Relaxed structures: amorphous Fe76B19Ta5

A learned potential made each cell by melting and quenching, and DFT then relaxed it at 0 K.

A cell of the glass, with its volume free (19 B, 76 Fe and 5 Ta atoms), relaxed in r2SCAN:
100
Lattice="10.2878 0 0 0 10.2878 0 0 0 10.2878" pbc="T T T"
Fe 10.134 3.428 0.18
Ta 1.905 4.927 0.231
Fe 2.493 0.582 0.295
Fe 5.672 8.282 0.484
Fe 5.786 5.369 0.562
Fe 10.039 6.22 0.604
Fe 6.307 2.491 0.945
Fe 3.586 2.622 1.227
B 3.947 4.793 1.2
Fe 9.76 8.516 1.213
Fe 7.638 0.074 1.299
Fe 0.038 0.555 1.288
Fe 8.009 4.448 1.268
Fe 4.995 0.389 1.427
B 7.605 8.273 1.457
B 1.501 9.361 1.522
Fe 3.526 8.789 1.731
B 6.485 6.877 1.753
Fe 1.767 7.132 1.871
Fe 1.217 2.578 1.994
Fe 8.935 2.39 2.25
Fe 0.204 4.867 2.446
Fe 4.357 6.529 2.44
Fe 5.221 3.945 2.537
Fe 8.397 6.688 2.466
Fe 2.51 0.633 2.565
Fe 2.681 4.376 2.779
B 7.141 3.289 2.938
Fe 6.503 1.229 3.174
Ta 6.101 8.646 3.239
Fe 8.741 9.385 3.201
B 4.369 10.252 3.336
Fe 6.433 5.699 3.475
Fe 1.274 8.981 3.502
Fe 4.236 2.145 3.669
B 10.284 3.271 3.773
Fe 10.213 7.09 3.79
Fe 8.507 4.56 3.901
Fe 2.358 6.29 4.136
Ta 0.248 0.969 4.156
Fe 3.588 8.534 4.321
Fe 8.269 2.171 4.529
B 4.822 6.835 4.468
Fe 2.145 2.931 4.721
Fe 4.16 4.713 4.679
Fe 2.84 0.531 4.778
Fe 6.234 3.499 4.913
B 5.193 10.255 4.937
Fe 0.293 5.113 4.973
Fe 7.941 7.293 5.016
Fe 7.517 10.105 5.141
B 6.194 1.448 5.278
Fe 9.74 8.93 5.382
B 1.294 9.798 5.723
Fe 10.236 2.998 5.878
Fe 6.075 5.763 5.88
Fe 1.591 7.676 5.9
Fe 5.771 8.284 5.88
Fe 4.301 1.89 6.172
Fe 8.403 4.566 6.424
Fe 2.131 5.053 6.401
Fe 3.885 6.706 6.373
Fe 9.507 0.692 6.705
Fe 7.401 2.352 6.696
Fe 9.745 6.748 6.703
Fe 1.61 1.339 6.836
Ta 3.531 9.562 6.777
Fe 5.943 0.282 7.092
Fe 4.306 4.019 7.098
B 0.151 4.698 7.117
B 6.41 4.212 7.215
Ta 8.012 8.924 7.431
Fe 7.496 6.393 7.704
Fe 0.656 9.081 7.653
Fe 9.445 2.732 8.057
B 7.854 1.008 8.174
Fe 1.677 3.561 8.189
B 3.156 5.443 8.34
Fe 3.011 7.746 8.332
Fe 5.646 8.177 8.322
Fe 5.257 5.858 8.376
Fe 1.18 6.309 8.365
Fe 3.368 1.632 8.46
Fe 5.907 2.372 8.485
B 2.199 10.076 8.658
Fe 9.418 5.113 8.859
Fe 0.736 1.269 9.146
Fe 9.505 7.684 9.076
Fe 7.249 4.196 9.17
Fe 9.191 10.109 9.404
Fe 6.467 0.201 9.518
Fe 4.136 9.642 9.474
Fe 4.197 3.825 9.565
B 4.73 1.522 10.031
Fe 1.514 8.444 9.985
B 7.724 8.776 10.022
Fe 8.303 1.946 10.056
B 1.978 2.626 10.131
Fe 7.636 6.681 10.143
Fe 3.776 6.718 10.267

A cell of the glass, with its volume free (19 B, 76 Fe and 5 Ta atoms), relaxed in r2SCAN:
100
Lattice="10.2877 0 0 0 10.2877 0 0 0 10.2877" pbc="T T T"
B 2.666 4.569 0.202
Fe 1.515 0.811 0.346
Fe 3.5 8.581 0.28
Fe 5.656 2.694 0.355
Fe 4.116 0.634 0.486
Ta 6.835 0.134 0.565
Fe 9.479 1.574 0.822
B 7.074 6.641 0.791
Fe 0.553 5.383 1.035
B 0.218 7.509 1.013
Fe 1.308 3.133 1.061
Fe 5.69 8.019 1.135
B 3.824 6.704 1.17
Fe 8.439 8.259 1.332
Fe 3.745 3.246 1.577
Fe 5.538 5.301 1.599
Fe 8.433 5.415 1.568
B 2.345 9.647 1.6
Fe 7.58 2.901 1.7
Fe 0.202 9.483 1.925
Fe 2.027 7.64 1.998
Fe 2.589 5.224 2.314
Fe 2.784 1.195 2.518
Fe 5.48 1.355 2.534
Fe 4.218 9.483 2.522
B 5.55 3.434 2.656
Fe 9.822 3.685 2.728
Fe 8.325 0.744 2.84
Fe 0.436 1.528 2.986
B 2.056 3.063 2.959
Fe 7.182 7.047 3.034
Fe 6.518 9.354 3.006
Fe 4.365 7.238 3.099
Ta 10.141 6.482 3.282
Ta 7.385 4.578 3.728
Fe 8.986 8.788 3.711
Fe 4.548 5.024 3.864
Fe 3.856 2.86 4.025
Ta 1.951 9.452 4.004
Fe 2.247 6.764 4.296
Fe 1.575 4.32 4.464
Fe 4.423 0.501 4.604
Fe 6.115 2.466 4.593
Fe 8.481 2.262 4.829
B 7.318 8.25 4.772
Fe 10.019 0.27 4.871
Fe 5.25 8.532 4.922
Fe 2.035 1.667 5.011
B 0.208 2.578 5.124
Fe 7.189 0.118 5.193
Fe 9.625 4.397 5.236
B 4.217 6.668 5.228
Fe 6.293 6.404 5.259
Fe 8.644 6.687 5.526
B 0.617 5.916 5.587
Fe 0.376 7.998 5.612
B 3.102 3.795 5.715
B 8.735 8.903 5.78
Fe 3.121 8.398 6.038
Fe 5.016 4.473 6.141
B 3.079 0.231 6.227
Fe 7.475 4.296 6.247
Fe 2.7 5.771 6.316
B 0.48 1.453 6.493
Fe 4.06 2.191 6.683
Fe 6.956 8.311 6.809
Fe 6.847 2.053 6.933
Fe 1.465 3.377 6.908
Fe 5.053 10.029 6.858
Fe 8.97 0.418 7.005
Fe 1.252 9.632 6.952
B 2.12 1.391 7.203
Fe 4.959 6.911 7.252
Fe 9.378 2.883 7.4
Fe 9.503 5.342 7.545
Fe 1.06 6.842 7.687
Fe 7.19 6.076 7.837
Fe 9.266 8.236 7.799
Fe 5.609 3.751 8.33
B 7.834 4.013 8.277
Fe 3.084 7.847 8.319
Fe 7.192 10.131 8.258
Fe 3.414 5.081 8.383
Fe 3.082 0.011 8.478
Fe 0.516 0.953 8.52
Fe 5.318 1.276 8.744
Fe 1.012 4.52 9.025
Fe 5.219 9.017 9.043
Fe 7.848 2.056 9.24
Ta 2.971 2.597 9.213
Fe 7.303 7.916 9.409
B 0.419 2.547 9.626
Fe 5.014 6.437 9.662
Fe 9.401 6.634 9.721
Fe 1.121 8.769 9.704
Fe 9.203 9.812 9.73
Fe 6.979 4.793 10.002
Fe 9.209 3.881 10.099
B 4.499 4.369 10.106
Fe 2.111 6.544 10.103

A cell of the glass, with its volume free (19 B, 76 Fe and 5 Ta atoms), relaxed in r2SCAN:
100
Lattice="10.2794 0 0 0 10.2794 0 0 0 10.2794" pbc="T T T"
Fe 6.871 3.708 0.047
B 7.208 9.522 0.156
Fe 4.564 5.761 0.253
Fe 2.189 0.279 0.518
Fe 5.18 0.004 0.818
Fe 7.01 6.042 0.887
Fe 3.516 8.185 0.888
Fe 9.156 9.798 0.897
Fe 0.132 1.569 1.148
Ta 0.585 4.192 1.206
Fe 2.117 6.299 1.213
B 2.106 2.329 1.251
Fe 1.005 8.731 1.266
Fe 8.403 2.68 1.413
Fe 3.472 3.904 1.526
B 5.385 7.207 1.627
Fe 5.548 2.257 1.683
Ta 9.561 6.926 1.893
Fe 7.232 8.312 1.862
Fe 7.207 0.375 2.225
Fe 5.842 4.528 2.267
B 2.748 9.641 2.306
Fe 3.447 1.309 2.525
Fe 8.362 4.754 2.501
B 9.1 1.11 2.784
Fe 4.819 8.931 2.783
Fe 4.093 6.261 2.911
B 2.475 4.981 3.016
Fe 0.98 0.543 3.139
Fe 1.79 2.991 3.299
Fe 6.511 6.638 3.35
Fe 9.355 9.31 3.26
Fe 7.24 2.384 3.499
Fe 9.702 3.028 3.527
Fe 0.592 5.421 3.63
Ta 1.969 7.79 3.565
B 8.253 7.572 3.918
Fe 5.29 0.758 4.079
Ta 4.329 3.57 4.139
B 9.968 7.52 4.134
Fe 6.95 9.168 4.161
Fe 3.09 9.911 4.414
Fe 6.927 4.485 4.56
B 0.538 1.935 4.845
B 5.117 5.859 4.804
Fe 8.876 0.834 4.939
Fe 8.964 5.779 4.936
Fe 2.948 5.864 5.083
Fe 4.81 8.193 5.051
Fe 2.565 1.774 5.306
Fe 0.763 9.807 5.351
Fe 1.057 4.002 5.568
Fe 6.467 2.073 5.703
Fe 8.73 3.204 5.72
Fe 6.878 6.812 5.686
Fe 0.664 6.892 5.774
Fe 8.803 8.594 5.837
B 4.424 2.43 6.196
Fe 6.543 9.871 6.348
Fe 4.225 0.286 6.465
B 7.742 5.044 6.529
Fe 2.681 8.337 6.515
Fe 5.626 4.366 6.565
Fe 4.543 6.567 6.739
Fe 3.295 4.132 6.759
Fe 0.312 1.964 6.927
B 9.758 10.263 7.006
B 4.715 8.742 7.29
Fe 8.16 1.26 7.435
Fe 9.773 4.637 7.38
Fe 1.747 0.114 7.534
Fe 8.724 6.687 7.557
Fe 0.214 8.41 7.629
Ta 1.858 6.03 7.719
Fe 6.525 7.866 7.678
Fe 3.077 2.109 7.823
B 1.443 3.655 7.762
Fe 5.626 1.903 7.88
Fe 7.548 3.519 7.965
B 4.202 5.367 8.31
Fe 8.322 9.353 8.447
Fe 6.43 5.717 8.646
Fe 6 10.08 8.711
Fe 3.944 7.406 8.819
Fe 3.709 9.966 8.909
Fe 10.187 0.394 9.108
B 0.571 4.417 9.146
Fe 4.915 3.708 9.188
Fe 9.37 2.795 9.323
Fe 1.854 8.413 9.307
Fe 1.372 2.301 9.463
Fe 2.649 4.394 9.579
Fe 0.39 6.541 9.739
B 10.081 8.575 9.739
Fe 7.619 1.229 9.934
B 5.697 1.781 9.917
Fe 8.829 5.084 9.881
Fe 8.273 7.521 9.852
Fe 5.849 8.005 10.059
Fe 3.707 1.947 10.172

A cell of the glass, with its volume free (19 B, 76 Fe and 5 Ta atoms), relaxed in r2SCAN:
100
Lattice="10.288 0 0 0 10.288 0 0 0 10.288" pbc="T T T"
Fe 1.404 1.737 0.003
Fe 1.485 4.138 0.226
Fe 5.297 9.977 0.184
B 0.789 10.077 0.423
Fe 9.251 0.938 0.474
Fe 9.317 4.715 0.599
Fe 1.268 8.15 0.844
B 3.648 8.257 0.758
Fe 5.555 2.281 1.022
B 10.076 2.751 0.964
Fe 7.122 8.331 1.043
Fe 5.302 6.301 1.057
B 7.493 5.535 1.427
Fe 7.985 3.058 1.467
Fe 9.128 6.959 1.518
Fe 1.007 5.855 1.735
Fe 2.876 10.094 1.66
Fe 3.035 2.617 1.802
Fe 7.248 0.459 1.856
Fe 0.84 1.05 2.231
Fe 3.338 5.048 2.231
Fe 5.066 8.553 2.221
Fe 9.541 9.424 2.2
Fe 6.024 4.368 2.307
Fe 0.773 3.556 2.625
Fe 2.832 7.467 2.604
B 0.55 7.657 2.647
Fe 5.019 0.561 2.832
B 6.624 2.248 2.801
Fe 9.029 1.854 3.091
Fe 8.96 4.917 3.061
Fe 4.721 2.776 3.412
Fe 7.046 6.393 3.37
Fe 7.08 8.991 3.601
B 3.509 9.327 3.618
Fe 1.369 9.243 3.665
Fe 2.84 1.171 3.78
Fe 9.156 7.671 3.848
B 3.254 5.984 4.094
Fe 4.972 7.142 4.193
Fe 2.554 3.88 4.258
Fe 6.935 1.046 4.398
Ta 0.919 6.065 4.377
Ta 7.213 3.671 4.639
Fe 0.503 1.024 4.669
Fe 4.729 4.611 4.764
Fe 5.092 9.529 4.92
Fe 8.984 9.823 4.922
Fe 10.12 3.481 5.041
B 8.727 1.782 5.096
Fe 2.884 7.87 5.116
Fe 8.717 5.75 5.385
Ta 4.794 1.869 5.762
Fe 2.022 2.343 5.844
Fe 2.97 10.173 5.774
Fe 6.217 5.907 5.934
B 9.522 7.641 5.884
Fe 7.408 7.944 5.859
Fe 0.903 8.844 6.147
Fe 3.217 5.809 6.174
B 1.514 4.402 6.339
Fe 6.834 0.008 6.51
B 5.695 3.861 6.603
B 1.272 0.656 6.739
Fe 5.141 7.926 6.729
Fe 9.641 1.396 6.836
Fe 7.473 2.422 6.759
Fe 0.804 6.462 6.848
Fe 3.554 3.664 7.138
Fe 9.687 4.41 7.222
Fe 9.108 9.255 7.27
B 2.175 9.693 7.65
Fe 7.285 4.713 7.669
Fe 8.764 6.863 7.723
Fe 3.057 7.693 7.699
B 6.605 6.853 7.819
Fe 2.912 1.343 7.94
Fe 4.641 10.027 7.865
Fe 1.067 2.856 7.976
Fe 4.942 5.496 8.288
Fe 2.169 5.13 8.391
Fe 8.019 0.769 8.541
Ta 5.675 2.348 8.541
Fe 6.94 8.822 8.52
Fe 0.445 0.33 8.633
Fe 0.989 8.178 8.599
B 8.747 5.013 9.004
B 2.817 3.081 9.134
Fe 9.084 2.865 9.229
Fe 4.975 7.755 9.384
Fe 0.167 6.201 9.542
Fe 2.783 9.52 9.598
Fe 7.448 6.502 9.743
Ta 9.225 8.679 9.841
Fe 3.812 1.451 10.085
Fe 6.739 4.245 10.092
Fe 2.869 6.508 10.22
B 7.409 10.141 10.201
B 7.281 1.731 10.258
Fe 4.133 4.227 10.266
